Relaxed point defects in Hf3GaC2 (P63/mmc)

Each is one defect in a periodic cell, named by the atoms that it adds and removes. Nearby atoms may have rearranged, and its site needn't be the most stable one. Unless it was free, the lattice is the bulk crystal's, which may come from another functional.

One C vacancy (C35Ga18Hf54), relaxed in r2SCAN:
107
Lattice="-9.8738 0 0 4.9369 -8.551 0 0 0 19.1883" pbc="T T T"
Hf -3.291 -5.7 -0.001
Hf 0 -5.702 -0.001
Hf 3.291 -5.7 -0.001
Hf -8.227 -2.85 -0.001
Hf -1.646 -2.85 -0.001
Hf 0 -0.001 -0.001
C -3.291 -7.601 1.384
C 0 -7.601 1.383
C 3.291 -7.601 1.384
C -4.937 -4.75 1.384
C -1.646 -4.751 1.385
C 1.646 -4.751 1.385
C -6.582 -1.9 1.383
C -3.292 -1.9 1.383
C 0 -1.9 1.385
Hf -4.937 -6.651 2.555
Hf -1.646 -6.651 2.556
Hf 1.646 -6.651 2.556
Hf -6.583 -3.801 2.556
Hf -3.291 -3.801 2.556
Hf 0 -3.8 2.558
Hf -8.228 -0.95 2.556
Hf -4.937 -0.95 2.555
Hf -1.646 -0.95 2.556
Ga -4.937 -8.549 4.797
Ga -6.581 -5.702 4.797
Ga -3.293 -5.702 4.797
Ga 0 -5.707 4.798
Ga -8.223 -2.847 4.798
Ga -4.937 -2.846 4.795
Ga -1.651 -2.847 4.798
Ga -6.579 -0.002 4.795
Ga -3.295 -0.002 4.795
Hf -4.937 -6.651 7.046
Hf -1.638 -6.659 7.031
Hf 1.638 -6.659 7.031
Hf -6.579 -3.79 7.031
Hf -3.294 -3.79 7.031
Hf 0 -3.8 7.044
Hf -8.218 -0.953 7.031
Hf -4.937 -0.95 7.041
Hf -1.656 -0.953 7.031
C -3.298 -7.597 8.217
C 0 -7.6 8.214
C 3.298 -7.597 8.217
C -4.937 -4.759 8.217
C -1.654 -4.755 8.219
C 1.654 -4.755 8.219
C -6.583 -1.901 8.214
C -3.291 -1.901 8.214
C 0 -1.89 8.219
Hf -1.651 -8.548 9.601
Hf 1.651 -8.548 9.601
Hf -3.233 -5.667 9.561
Hf 0 -5.7 9.598
Hf 3.233 -5.667 9.561
Hf -4.937 -2.856 9.601
Hf -1.645 -2.851 9.598
Hf 1.645 -2.851 9.598
Hf 0 -0.068 9.561
C -1.661 -6.65 10.982
C 1.661 -6.65 10.982
C -6.576 -3.814 10.982
C -3.298 -3.814 10.982
C 0 -3.8 10.986
C -4.937 -0.95 10.988
C -8.237 -0.938 10.982
C -1.637 -0.938 10.982
Hf -3.251 -7.624 12.196
Hf 0 -7.598 12.155
Hf 3.251 -7.624 12.196
Hf -1.648 -4.752 12.156
Hf 1.648 -4.752 12.156
Hf -4.937 -4.704 12.196
Hf -6.585 -1.902 12.155
Hf -3.288 -1.902 12.155
Hf 0 -1.898 12.156
Ga -4.937 -8.546 14.396
Ga -1.673 -8.535 14.393
Ga 1.673 -8.535 14.393
Ga -6.578 -5.703 14.396
Ga -3.295 -5.703 14.396
Ga 0 -5.695 14.389
Ga -4.937 -2.882 14.393
Ga -1.64 -2.853 14.389
Ga 1.64 -2.853 14.389
Hf -3.292 -7.6 16.63
Hf 0 -7.603 16.623
Hf 3.292 -7.6 16.63
Hf -4.937 -4.751 16.63
Hf -1.645 -4.75 16.63
Hf 1.645 -4.75 16.63
Hf -6.581 -1.899 16.623
Hf -3.293 -1.899 16.623
Hf 0 -1.901 16.63
C -4.937 -6.651 17.806
C -1.646 -6.651 17.8
C 1.646 -6.651 17.8
C -6.583 -3.8 17.8
C -3.291 -3.8 17.8
C 0 -3.8 17.801
C -8.228 -0.95 17.8
C -4.937 -0.95 17.796
C -1.646 -0.95 17.8
Hf -4.937 -2.849 19.186
Hf -6.582 0 19.186
Hf -3.292 0 19.186

Cu in place of one Hf atom (C36CuGa18Hf53), relaxed in r2SCAN:
108
Lattice="-9.8738 0 0 4.9369 -8.551 0 0 0 19.1883" pbc="T T T"
C -3.257 -7.619 1.351
C 0.002 -7.6 1.379
C 3.26 -7.619 1.351
C -1.654 -4.755 1.376
C 1.658 -4.755 1.376
C -4.935 -4.712 1.351
C -6.581 -1.899 1.379
C -3.289 -1.899 1.379
C 0.002 -1.888 1.376
Cu -4.936 -6.65 2.173
Hf -1.67 -6.659 2.541
Hf 1.674 -6.659 2.541
Hf -6.559 -3.818 2.541
Hf -3.311 -3.818 2.541
Hf -8.232 -0.921 2.541
Hf -4.935 -0.949 2.547
Hf -1.639 -0.921 2.541
Hf 0.002 -3.799 2.562
Ga 0.003 -5.736 4.809
Ga -2.932 -5.493 4.816
Ga 2.935 -5.492 4.816
Ga -8.193 -2.83 4.809
Ga -4.934 -2.799 4.813
Ga -1.675 -2.83 4.809
Ga 0.002 -0.413 4.816
Ga -6.537 -0.023 4.813
Ga -3.332 -0.024 4.813
Hf -4.934 -6.649 7.017
Hf 0.003 -3.799 7.03
Hf -1.634 -6.653 7.066
Hf 1.64 -6.653 7.066
Hf -6.581 -3.79 7.066
Hf -3.287 -3.79 7.066
Hf -8.218 -0.954 7.066
Hf -1.65 -0.954 7.066
Hf -4.934 -0.949 7.059
C -3.302 -7.591 8.214
C 0.003 -7.602 8.243
C 3.308 -7.591 8.214
C -4.934 -4.765 8.214
C -1.64 -4.747 8.242
C 1.646 -4.747 8.242
C -6.578 -1.897 8.243
C -3.291 -1.897 8.243
C 0.003 -1.902 8.242
Hf 1.647 -8.55 9.613
Hf -4.934 -8.549 9.604
Hf -1.642 -8.55 9.613
Hf -6.579 -5.699 9.604
Hf -3.289 -5.699 9.604
Hf 0.003 -5.695 9.609
Hf -1.64 -2.851 9.609
Hf 1.645 -2.851 9.609
Hf -4.934 -2.848 9.613
C -4.934 -6.649 10.992
C -1.644 -6.648 10.998
C 1.65 -6.648 10.998
C -6.58 -3.801 10.998
C -3.288 -3.801 10.998
C 0.003 -3.799 11
C -8.227 -0.948 10.998
C -4.934 -0.948 10.997
C -1.641 -0.948 10.998
Hf -3.289 -7.599 12.166
Hf 0.003 -7.6 12.165
Hf 3.295 -7.599 12.166
Hf -4.934 -4.75 12.166
Hf -1.644 -4.749 12.168
Hf 1.649 -4.749 12.168
Hf -6.579 -1.898 12.165
Hf -3.289 -1.898 12.165
Hf 0.003 -1.898 12.167
Ga -1.643 -8.55 14.392
Ga 1.648 -8.55 14.392
Ga -4.935 -8.545 14.397
Ga -6.575 -5.702 14.397
Ga -3.294 -5.702 14.397
Ga 0.002 -5.701 14.396
Ga -8.225 -2.847 14.396
Ga -4.935 -2.849 14.392
Ga -1.644 -2.847 14.396
Hf -3.291 -7.599 16.618
Hf 0.002 -7.596 16.613
Hf 3.294 -7.599 16.618
Hf -4.935 -4.751 16.618
Hf -1.645 -4.75 16.623
Hf 1.649 -4.75 16.623
Hf -6.584 -1.901 16.613
Hf -3.286 -1.901 16.613
Hf 0.002 -1.898 16.623
C -4.935 -6.65 17.809
C -1.642 -6.648 17.794
C 1.646 -6.648 17.794
C -6.583 -3.799 17.794
C -3.287 -3.799 17.794
C 0.002 -3.799 17.801
C -8.227 -0.951 17.794
C -1.643 -0.951 17.794
C -4.935 -0.949 17.802
Hf -4.935 -8.538 19.186
Hf -1.646 -8.549 19.172
Hf 1.65 -8.548 19.172
Hf -6.571 -5.706 19.186
Hf -3.3 -5.706 19.186
Hf 0.002 -5.698 19.177
Hf -4.935 -2.852 19.172
Hf -1.642 -2.85 19.177
Hf 1.646 -2.85 19.177

Cu in place of one Ga atom (C36CuGa17Hf54), relaxed in r2SCAN:
108
Lattice="-9.8738 0 0 4.9369 -8.551 0 0 0 19.1883" pbc="T T T"
Hf -4.935 -8.55 0.007
Hf -6.579 -5.7 0.007
Hf -3.291 -5.7 0.007
Hf 0.002 -5.7 0
Hf -8.226 -2.848 0.007
Hf -4.935 -2.849 0.005
Hf -1.644 -2.848 0.007
Hf -6.582 0 0.007
Hf -3.288 0 0.007
C -3.288 -7.599 1.39
C 0.002 -7.601 1.384
C 3.291 -7.599 1.389
C -4.935 -4.758 1.397
C -1.645 -4.749 1.384
C 1.648 -4.749 1.384
C -6.588 -1.895 1.397
C -3.282 -1.895 1.397
C 0.002 -1.901 1.389
Hf -4.935 -6.667 2.581
Hf -1.641 -6.648 2.559
Hf 1.645 -6.648 2.558
Hf -6.582 -3.8 2.565
Hf -3.287 -3.8 2.564
Hf 0.002 -3.802 2.558
Hf -8.241 -0.94 2.581
Hf -4.935 -0.947 2.564
Hf -1.629 -0.94 2.581
Ga -1.632 -8.529 4.798
Ga 1.636 -8.527 4.798
Ga -3.266 -5.7 4.798
Ga 0.005 -5.698 4.798
Ga 3.271 -5.703 4.798
Ga -1.63 -2.871 4.798
Ga 1.634 -2.867 4.798
Ga -4.935 -2.849 4.798
Cu 0 0 4.798
Hf -4.934 -6.666 7.015
Hf -1.641 -6.648 7.037
Hf 1.646 -6.648 7.038
Hf -6.582 -3.8 7.031
Hf -3.287 -3.8 7.032
Hf 0.003 -3.802 7.038
Hf -8.24 -0.94 7.015
Hf -4.934 -0.946 7.032
Hf -1.628 -0.94 7.015
C -3.287 -7.598 8.206
C 0.003 -7.6 8.211
C 3.292 -7.598 8.206
C -4.934 -4.757 8.198
C -1.644 -4.749 8.211
C 1.649 -4.749 8.212
C -6.587 -1.895 8.198
C -3.281 -1.894 8.198
C 0.003 -1.901 8.206
Hf -4.934 -8.55 9.589
Hf -6.578 -5.7 9.589
Hf -3.29 -5.7 9.589
Hf 0.003 -5.699 9.596
Hf -8.225 -2.847 9.589
Hf -4.934 -2.849 9.591
Hf -1.643 -2.847 9.589
Hf -6.581 0.001 9.589
Hf -3.287 0.001 9.589
C -4.934 -6.65 10.977
C -1.643 -6.649 10.98
C 1.648 -6.649 10.98
C -6.578 -3.798 10.977
C -3.29 -3.798 10.977
C 0.003 -3.799 10.98
C -4.934 -0.95 10.977
C -8.226 -0.948 10.977
C -1.642 -0.948 10.977
Hf -3.289 -7.6 12.151
Hf 0.003 -7.601 12.151
Hf 3.294 -7.6 12.151
Hf -4.934 -4.749 12.151
Hf -1.644 -4.748 12.151
Hf 1.65 -4.748 12.151
Hf -6.58 -1.899 12.151
Hf -3.288 -1.898 12.151
Hf 0.003 -1.898 12.151
Ga -4.935 -8.55 14.392
Ga -6.579 -5.7 14.392
Ga -3.29 -5.699 14.392
Ga 0.002 -5.7 14.392
Ga -8.225 -2.847 14.392
Ga -4.935 -2.849 14.392
Ga -1.644 -2.848 14.392
Ga -6.581 0 14.392
Ga -3.288 0 14.392
Hf -3.29 -7.6 16.633
Hf 0.002 -7.601 16.633
Hf 3.293 -7.6 16.633
Hf -4.935 -4.75 16.633
Hf -1.645 -4.749 16.633
Hf 1.649 -4.749 16.633
Hf -6.581 -1.899 16.633
Hf -3.289 -1.899 16.633
Hf 0.002 -1.899 16.633
C -4.935 -6.65 17.807
C -1.644 -6.65 17.804
C 1.648 -6.65 17.804
C -6.579 -3.799 17.807
C -3.291 -3.799 17.807
C 0.002 -3.799 17.804
C -4.935 -0.95 17.807
C -8.227 -0.949 17.807
C -1.643 -0.949 17.807

Cu in place of one C atom (C35CuGa18Hf54), relaxed in r2SCAN:
108
Lattice="-9.8738 0 0 4.9369 -8.551 0 0 0 19.1883" pbc="T T T"
Hf -1.649 -8.549 0.005
Hf 1.649 -8.549 0.005
Hf 0 -5.703 0.01
Hf -4.937 -2.854 0.005
Hf -8.227 -2.849 0.01
Hf -1.647 -2.849 0.01
C -3.291 -7.601 1.383
C 0 -7.6 1.387
C 3.291 -7.601 1.383
C -4.937 -4.75 1.383
C -1.647 -4.752 1.388
C 1.647 -4.752 1.388
C -6.583 -1.901 1.387
C -3.291 -1.901 1.387
C 0 -1.898 1.388
Hf -4.937 -6.651 2.552
Hf -1.647 -6.651 2.558
Hf 1.647 -6.651 2.558
Hf -6.582 -3.802 2.558
Hf -3.292 -3.802 2.558
Hf 0 -3.8 2.56
Hf -4.937 -0.95 2.554
Hf -8.229 -0.949 2.558
Hf -1.645 -0.949 2.558
Ga -4.937 -8.539 4.787
Ga -6.572 -5.707 4.787
Ga -3.302 -5.707 4.787
Ga 0 -5.708 4.783
Ga -8.222 -2.847 4.783
Ga -4.937 -2.833 4.782
Ga -1.652 -2.847 4.783
Ga -6.568 -0.009 4.782
Ga -3.306 -0.009 4.782
Hf -4.937 -6.651 7.035
Hf -1.635 -6.664 7.006
Hf 1.635 -6.664 7.006
Hf -6.576 -3.785 7.006
Hf -3.297 -3.785 7.006
Hf 0 -3.8 7.01
Hf -8.212 -0.953 7.006
Hf -4.937 -0.95 7.026
Hf -1.662 -0.953 7.006
C -3.286 -7.604 8.185
C 0 -7.602 8.197
C 3.286 -7.604 8.185
C -1.647 -4.751 8.191
C 1.647 -4.751 8.191
C -4.937 -4.744 8.185
C -6.582 -1.9 8.197
C -3.292 -1.9 8.197
C 0 -1.899 8.191
Hf -3.208 -5.653 9.523
Hf 3.208 -5.653 9.523
Hf 0 -0.096 9.523
Hf 0 -5.703 9.58
Hf -8.226 -2.849 9.58
Hf -4.937 -2.85 9.581
Hf -1.648 -2.849 9.58
Hf -6.582 0 9.581
Hf -3.292 0 9.581
C -1.643 -6.653 10.973
C 1.643 -6.653 10.973
C -6.582 -3.797 10.973
C -3.292 -3.797 10.973
C 0 -3.8 10.969
C -8.225 -0.951 10.973
C -4.937 -0.95 10.958
C -1.649 -0.951 10.973
Cu -4.937 -6.651 11.127
Hf 0 -7.605 12.138
Hf -1.647 -4.751 12.137
Hf 1.647 -4.751 12.137
Hf -6.579 -1.898 12.138
Hf -3.295 -1.898 12.138
Hf 0 -1.898 12.137
Hf -3.113 -7.704 12.302
Hf 3.113 -7.704 12.302
Hf -4.937 -4.545 12.302
Ga -3.234 -5.667 14.415
Ga 0 -5.69 14.387
Ga 3.234 -5.667 14.415
Ga -1.636 -2.856 14.387
Ga 1.636 -2.856 14.387
Ga -4.937 -2.729 14.443
Ga -6.478 -0.06 14.443
Ga -3.396 -0.06 14.443
Ga 0 -0.067 14.415
Hf -3.285 -7.604 16.61
Hf 3.285 -7.604 16.61
Hf -4.937 -4.744 16.61
Hf -1.639 -4.747 16.647
Hf 1.639 -4.747 16.647
Hf 0 -1.908 16.647
Hf 0 -7.6 16.651
Hf -6.583 -1.901 16.651
Hf -3.291 -1.901 16.651
C -4.937 -6.651 17.782
C -1.649 -6.651 17.81
C 1.649 -6.651 17.81
C -6.581 -3.804 17.81
C -3.293 -3.804 17.81
C 0 -3.8 17.82
C -4.937 -0.95 17.824
C -8.23 -0.947 17.81
C -1.644 -0.947 17.81
Hf 4.937 -8.55 19.184
Hf -3.292 -5.701 19.184
Hf 3.292 -5.701 19.184

Pd in place of one Hf atom (C36Ga18Hf53Pd), relaxed in r2SCAN:
108
Lattice="-9.8738 0 0 4.9369 -8.551 0 0 0 19.1883" pbc="T T T"
Hf -4.937 -8.53 0.024
Hf -6.565 -5.711 0.024
Hf -3.309 -5.711 0.024
Hf 0 -5.7 -0.001
Hf -1.645 -2.851 -0.001
Hf 1.645 -2.851 -0.001
C -3.257 -7.62 1.366
C 0 -7.6 1.399
C 3.257 -7.62 1.366
C -1.663 -4.761 1.394
C 1.663 -4.761 1.394
C -4.937 -4.711 1.366
C -6.583 -1.901 1.399
C -3.291 -1.901 1.399
C 0 -1.88 1.394
Hf -1.666 -6.66 2.561
Hf 1.666 -6.66 2.561
Hf -6.565 -3.814 2.561
Hf -3.309 -3.814 2.561
Hf 0 -3.8 2.551
Hf -4.937 -0.95 2.562
Hf -8.231 -0.928 2.561
Hf -1.643 -0.928 2.561
Pd -4.937 -6.651 2.651
Ga -4.937 -8.465 4.787
Ga -6.508 -5.744 4.787
Ga -3.366 -5.744 4.787
Ga 0 -5.678 4.791
Ga -1.626 -2.862 4.791
Ga 1.626 -2.862 4.791
Ga -4.937 -2.843 4.802
Ga -6.576 -0.004 4.802
Ga -3.298 -0.004 4.802
Hf -1.648 -6.654 7.021
Hf 1.648 -6.654 7.021
Hf -6.578 -3.801 7.021
Hf -3.296 -3.801 7.021
Hf 0 -3.8 7.04
Hf -4.937 -0.95 7.026
Hf -8.226 -0.946 7.021
Hf -1.647 -0.946 7.021
Hf -4.937 -6.651 7.073
C -3.286 -7.604 8.214
C 0 -7.598 8.2
C 3.286 -7.604 8.214
C -1.649 -4.752 8.205
C 1.649 -4.752 8.205
C -4.937 -4.744 8.214
C -6.585 -1.902 8.2
C -3.288 -1.902 8.2
C 0 -1.897 8.205
Hf -3.287 -5.698 9.592
Hf 0 -5.702 9.586
Hf 3.287 -5.698 9.592
Hf -8.227 -2.85 9.586
Hf -4.937 -2.847 9.587
Hf -1.646 -2.85 9.586
Hf -6.58 -0.001 9.587
Hf -3.294 -0.001 9.587
Hf 0 -0.004 9.592
C -4.937 -6.651 10.984
C -1.646 -6.651 10.978
C 1.646 -6.651 10.978
C -6.582 -3.801 10.978
C -3.292 -3.801 10.978
C 0 -3.8 10.977
C -4.937 -0.95 10.976
C -8.228 -0.95 10.978
C -1.645 -0.95 10.978
Hf 0 -7.602 12.148
Hf -1.644 -4.75 12.149
Hf 1.644 -4.75 12.149
Hf -6.582 -1.9 12.148
Hf -3.292 -1.9 12.148
Hf 0 -1.902 12.149
Hf -3.289 -7.602 12.152
Hf 3.289 -7.602 12.152
Hf -4.937 -4.748 12.152
Ga -3.29 -5.7 14.393
Ga 0 -5.708 14.392
Ga 3.29 -5.7 14.393
Ga -8.222 -2.847 14.392
Ga -4.937 -2.842 14.389
Ga -1.652 -2.847 14.392
Ga -6.576 -0.004 14.389
Ga -3.298 -0.004 14.389
Ga 0 -0.001 14.393
Hf -3.293 -7.6 16.624
Hf 0 -7.596 16.621
Hf 3.293 -7.6 16.624
Hf -4.937 -4.752 16.624
Hf -1.648 -4.752 16.635
Hf 1.648 -4.752 16.635
Hf -6.587 -1.903 16.621
Hf -3.287 -1.903 16.621
Hf 0 -1.898 16.635
C -4.937 -6.651 17.829
C -1.649 -6.651 17.805
C 1.649 -6.651 17.805
C -6.581 -3.803 17.805
C -3.293 -3.803 17.805
C 0 -3.8 17.814
C -4.937 -0.95 17.823
C -8.23 -0.948 17.805
C -1.644 -0.948 17.805
Hf -4.937 -2.85 19.18
Hf -6.582 0 19.18
Hf -3.292 0 19.18

Pd in place of one Ga atom (C36Ga17Hf54Pd, net moment 0.9 μB), relaxed in r2SCAN:
108
Lattice="-9.8738 0 0 4.9369 -8.551 0 0 0 19.1883" pbc="T T T"
Hf 1.646 -8.55 0.003
Hf -4.934 -8.55 0
Hf -1.642 -8.55 0.003
Hf -6.581 -5.698 0.003
Hf -3.288 -5.698 0.003
Hf -8.225 -2.85 0.003
Hf -1.644 -2.85 0.003
Hf -4.935 -2.849 0.012
C -3.288 -7.599 1.384
C 0.002 -7.602 1.384
C 3.293 -7.599 1.384
C -4.935 -4.752 1.398
C -1.645 -4.748 1.384
C 1.65 -4.748 1.384
C -6.582 -1.898 1.399
C -3.287 -1.897 1.399
C 0.002 -1.899 1.384
Hf -4.934 -6.655 2.562
Hf -1.64 -6.647 2.554
Hf 1.644 -6.647 2.554
Hf -6.588 -3.804 2.575
Hf -3.281 -3.804 2.575
Hf 0.002 -3.803 2.554
Hf -8.231 -0.946 2.562
Hf -4.935 -0.94 2.575
Hf -1.638 -0.946 2.563
Pd -4.932 -8.548 4.798
Ga -1.697 -8.508 4.798
Ga 1.7 -8.51 4.798
Ga -3.28 -5.766 4.798
Ga 3.284 -5.764 4.798
Ga 0.003 -5.699 4.798
Ga -4.936 -2.85 4.798
Ga -1.583 -2.824 4.798
Ga 1.587 -2.825 4.798
Hf -4.935 -6.655 7.033
Hf -1.64 -6.647 7.042
Hf 1.644 -6.648 7.041
Hf -6.588 -3.804 7.021
Hf -3.281 -3.804 7.021
Hf 0.002 -3.803 7.041
Hf -8.231 -0.946 7.033
Hf -4.935 -0.94 7.021
Hf -1.638 -0.946 7.033
C -3.289 -7.599 8.212
C 0.002 -7.602 8.212
C 3.293 -7.599 8.212
C -4.935 -4.752 8.197
C -1.645 -4.748 8.212
C 1.65 -4.748 8.212
C -6.583 -1.898 8.197
C -3.287 -1.898 8.197
C 0.002 -1.899 8.212
Hf -1.642 -8.55 9.593
Hf -4.935 -8.55 9.596
Hf -6.581 -5.698 9.593
Hf -3.289 -5.698 9.593
Hf 0.002 -5.699 9.598
Hf -8.225 -2.85 9.593
Hf -1.645 -2.85 9.593
Hf -4.935 -2.849 9.584
Hf -3.291 0.001 9.593
C -1.644 -6.65 10.98
C 1.649 -6.65 10.98
C -4.935 -6.65 10.98
C -6.579 -3.799 10.978
C -3.29 -3.799 10.978
C 0.002 -3.798 10.98
C -8.226 -0.949 10.98
C -4.935 -0.95 10.978
C -1.643 -0.949 10.98
Hf -3.289 -7.6 12.154
Hf 0.002 -7.6 12.152
Hf 3.293 -7.6 12.154
Hf -4.935 -4.748 12.151
Hf -1.644 -4.749 12.152
Hf 1.648 -4.749 12.152
Hf -6.579 -1.9 12.151
Hf -3.29 -1.9 12.15
Hf 0.002 -1.899 12.154
Ga -4.934 -8.55 14.392
Ga -6.579 -5.695 14.392
Ga -3.29 -5.696 14.392
Ga 0.003 -5.699 14.392
Ga -8.222 -2.85 14.392
Ga -4.934 -2.849 14.392
Ga -1.648 -2.85 14.392
Ga -6.578 -0.002 14.392
Ga -3.292 -0.002 14.392
Hf -3.289 -7.599 16.63
Hf 0.002 -7.6 16.632
Hf 3.293 -7.599 16.63
Hf -4.935 -4.748 16.634
Hf -1.644 -4.749 16.632
Hf 1.648 -4.749 16.632
Hf -6.579 -1.9 16.634
Hf -3.29 -1.9 16.634
Hf 0.002 -1.899 16.63
C 1.649 -6.65 17.804
C -4.935 -6.65 17.804
C -1.644 -6.65 17.804
C -6.579 -3.798 17.806
C -3.29 -3.799 17.806
C 0.002 -3.798 17.804
C -8.226 -0.949 17.804
C -4.935 -0.95 17.806
C -1.643 -0.949 17.804
Hf 0.002 -5.699 19.186

Pd in place of one C atom (C35Ga18Hf54Pd), relaxed in r2SCAN:
108
Lattice="-9.8738 0 0 4.9369 -8.551 0 0 0 19.1883" pbc="T T T"
Hf -1.647 -8.547 0.009
Hf 1.652 -8.547 0.009
Hf 0.002 -5.7 0.008
Hf -4.935 -2.854 0.009
Hf -8.225 -2.848 0.008
Hf -1.644 -2.848 0.008
C -3.289 -7.599 1.381
C 0.002 -7.599 1.389
C 3.294 -7.599 1.381
C -1.645 -4.75 1.384
C 1.65 -4.75 1.384
C -4.935 -4.749 1.381
C -6.581 -1.899 1.389
C -3.288 -1.899 1.389
C 0.002 -1.897 1.384
Hf -4.935 -6.649 2.549
Hf -1.646 -6.648 2.556
Hf 1.65 -6.648 2.556
Hf -6.58 -3.802 2.556
Hf -3.289 -3.802 2.556
Hf 0.002 -3.799 2.555
Hf -8.228 -0.948 2.556
Hf -4.935 -0.949 2.559
Hf -1.641 -0.948 2.556
Ga -4.935 -8.535 4.784
Ga -6.568 -5.706 4.784
Ga -3.301 -5.706 4.784
Ga 0.002 -5.7 4.78
Ga -8.226 -2.849 4.78
Ga -4.934 -2.846 4.781
Ga -1.644 -2.849 4.78
Ga -6.577 0 4.781
Ga -3.292 -0.001 4.781
Hf -1.633 -6.659 7.003
Hf 1.637 -6.659 7.003
Hf -4.935 -6.65 7.029
Hf -6.578 -3.786 7.003
Hf -3.292 -3.786 7.003
Hf 0.002 -3.799 7.007
Hf -8.213 -0.953 7.003
Hf -1.657 -0.953 7.003
Hf -4.935 -0.949 7.013
C -3.289 -7.6 8.189
C 0.002 -7.6 8.188
C 3.293 -7.6 8.189
C -1.649 -4.752 8.188
C 1.653 -4.752 8.189
C -4.935 -4.749 8.189
C -6.581 -1.899 8.188
C -3.289 -1.899 8.188
C 0.002 -1.893 8.189
Hf -3.206 -5.652 9.523
Hf 3.211 -5.652 9.524
Hf 0.002 -0.094 9.524
Hf 0.002 -5.695 9.574
Hf -1.64 -2.851 9.574
Hf 1.644 -2.851 9.574
Hf -4.935 -2.844 9.571
Hf -6.576 -0.001 9.571
Hf -3.294 -0.001 9.571
C -4.935 -0.949 10.943
C -1.639 -6.652 10.967
C 1.644 -6.652 10.967
C -6.58 -3.795 10.967
C -3.289 -3.794 10.967
C 0.002 -3.799 10.967
C -8.222 -0.951 10.967
C -1.648 -0.951 10.967
Pd -4.934 -6.649 11.341
Hf 0.002 -7.603 12.126
Hf -1.643 -4.749 12.137
Hf 1.647 -4.749 12.137
Hf -6.578 -1.898 12.126
Hf -3.292 -1.898 12.126
Hf 0.002 -1.9 12.137
Hf -3.011 -7.76 12.336
Hf 3.017 -7.759 12.335
Hf -4.935 -4.428 12.336
Ga -3.248 -5.676 14.408
Ga 0 -5.702 14.381
Ga 3.256 -5.678 14.408
Ga -8.222 -2.847 14.381
Ga -1.647 -2.849 14.381
Ga 0.002 -0.042 14.408
Ga -4.936 -2.661 14.466
Ga -6.418 -0.094 14.466
Ga -3.45 -0.092 14.466
Hf -3.281 -7.604 16.605
Hf 3.286 -7.604 16.605
Hf -4.935 -4.74 16.605
Hf -1.637 -4.746 16.64
Hf 1.642 -4.746 16.64
Hf 0.002 -1.905 16.64
Hf 0.002 -7.6 16.663
Hf -6.58 -1.899 16.663
Hf -3.289 -1.899 16.663
C -4.934 -6.649 17.776
C -1.648 -6.648 17.808
C 1.653 -6.648 17.808
C -6.579 -3.805 17.808
C -3.29 -3.804 17.808
C 0.002 -3.799 17.813
C -8.23 -0.945 17.808
C -4.934 -0.949 17.839
C -1.639 -0.945 17.808
Hf -4.935 -8.548 19.181
Hf -6.578 -5.7 19.181
Hf -3.291 -5.7 19.181

Ru in place of one Hf atom (C36Ga18Hf53Ru), relaxed in r2SCAN:
108
Lattice="-9.8738 0 0 4.9369 -8.551 0 0 0 19.1883" pbc="T T T"
Hf -4.937 -8.536 0.036
Hf -1.665 -8.54 0.029
Hf 1.665 -8.54 0.029
Hf -6.57 -5.708 0.036
Hf -3.304 -5.708 0.036
Hf 0 -5.691 0.022
Hf -4.937 -2.873 0.029
Hf -1.638 -2.855 0.022
Hf 1.638 -2.855 0.022
C -3.28 -7.607 1.375
C 0 -7.597 1.413
C 3.28 -7.607 1.375
C -1.658 -4.757 1.404
C 1.658 -4.757 1.404
C -4.937 -4.738 1.375
C -6.586 -1.902 1.413
C -3.288 -1.902 1.413
C 0 -1.886 1.404
Ru -4.937 -6.651 2.435
Hf -1.667 -6.65 2.585
Hf 1.667 -6.65 2.585
Hf -6.573 -3.819 2.585
Hf -3.301 -3.819 2.585
Hf 0 -3.8 2.58
Hf -4.937 -0.95 2.569
Hf -8.24 -0.932 2.585
Hf -1.634 -0.932 2.585
Ga -4.937 -8.365 4.728
Ga -6.422 -5.793 4.728
Ga -3.452 -5.793 4.728
Ga 0 -5.711 4.792
Ga -8.219 -2.845 4.792
Ga -4.937 -2.833 4.801
Ga -1.655 -2.845 4.792
Ga -6.567 -0.009 4.801
Ga -3.307 -0.009 4.801
Hf -1.652 -6.656 7.008
Hf 1.652 -6.656 7.008
Hf -6.575 -3.803 7.008
Hf -3.299 -3.803 7.008
Hf 0 -3.8 7.023
Hf -4.937 -0.95 7.024
Hf -8.227 -0.942 7.008
Hf -1.647 -0.942 7.008
Hf -4.937 -6.651 7.075
C -3.284 -7.605 8.207
C 0 -7.596 8.19
C 3.284 -7.605 8.207
C -1.648 -4.752 8.185
C 1.648 -4.752 8.185
C -4.937 -4.742 8.207
C -6.587 -1.903 8.19
C -3.287 -1.903 8.19
C 0 -1.898 8.185
Hf -3.287 -5.698 9.587
Hf 0 -5.701 9.577
Hf 3.287 -5.698 9.587
Hf -4.937 -2.848 9.581
Hf -1.646 -2.85 9.577
Hf 1.646 -2.85 9.577
Hf -6.581 -0.001 9.581
Hf -3.293 -0.001 9.581
Hf 0 -0.005 9.587
C -4.937 -6.651 10.979
C -1.646 -6.65 10.971
C 1.646 -6.65 10.971
C -6.583 -3.801 10.971
C -3.291 -3.801 10.971
C 0 -3.8 10.969
C -8.229 -0.95 10.971
C -4.937 -0.95 10.972
C -1.645 -0.95 10.971
Hf -3.289 -7.602 12.148
Hf 0 -7.601 12.144
Hf 3.289 -7.602 12.148
Hf -4.937 -4.748 12.148
Hf -1.644 -4.749 12.145
Hf 1.644 -4.749 12.145
Hf -6.582 -1.9 12.144
Hf -3.291 -1.9 12.144
Hf 0 -1.902 12.145
Ga -3.291 -5.7 14.396
Ga 0 -5.709 14.396
Ga 3.291 -5.7 14.396
Ga -8.221 -2.846 14.396
Ga -4.937 -2.836 14.396
Ga -1.653 -2.846 14.396
Ga -6.57 -0.007 14.396
Ga -3.304 -0.007 14.396
Ga 0 -0.001 14.396
Hf -3.295 -7.599 16.639
Hf 0 -7.599 16.647
Hf 3.295 -7.599 16.639
Hf -4.937 -4.755 16.639
Hf -1.65 -4.753 16.646
Hf 1.65 -4.753 16.646
Hf -6.584 -1.901 16.647
Hf -3.29 -1.901 16.647
Hf 0 -1.895 16.646
C -4.937 -6.651 17.815
C -1.644 -6.649 17.815
C 1.644 -6.649 17.815
C -6.585 -3.8 17.815
C -3.289 -3.8 17.815
C 0 -3.8 17.823
C -8.229 -0.952 17.815
C -4.937 -0.95 17.832
C -1.645 -0.952 17.815
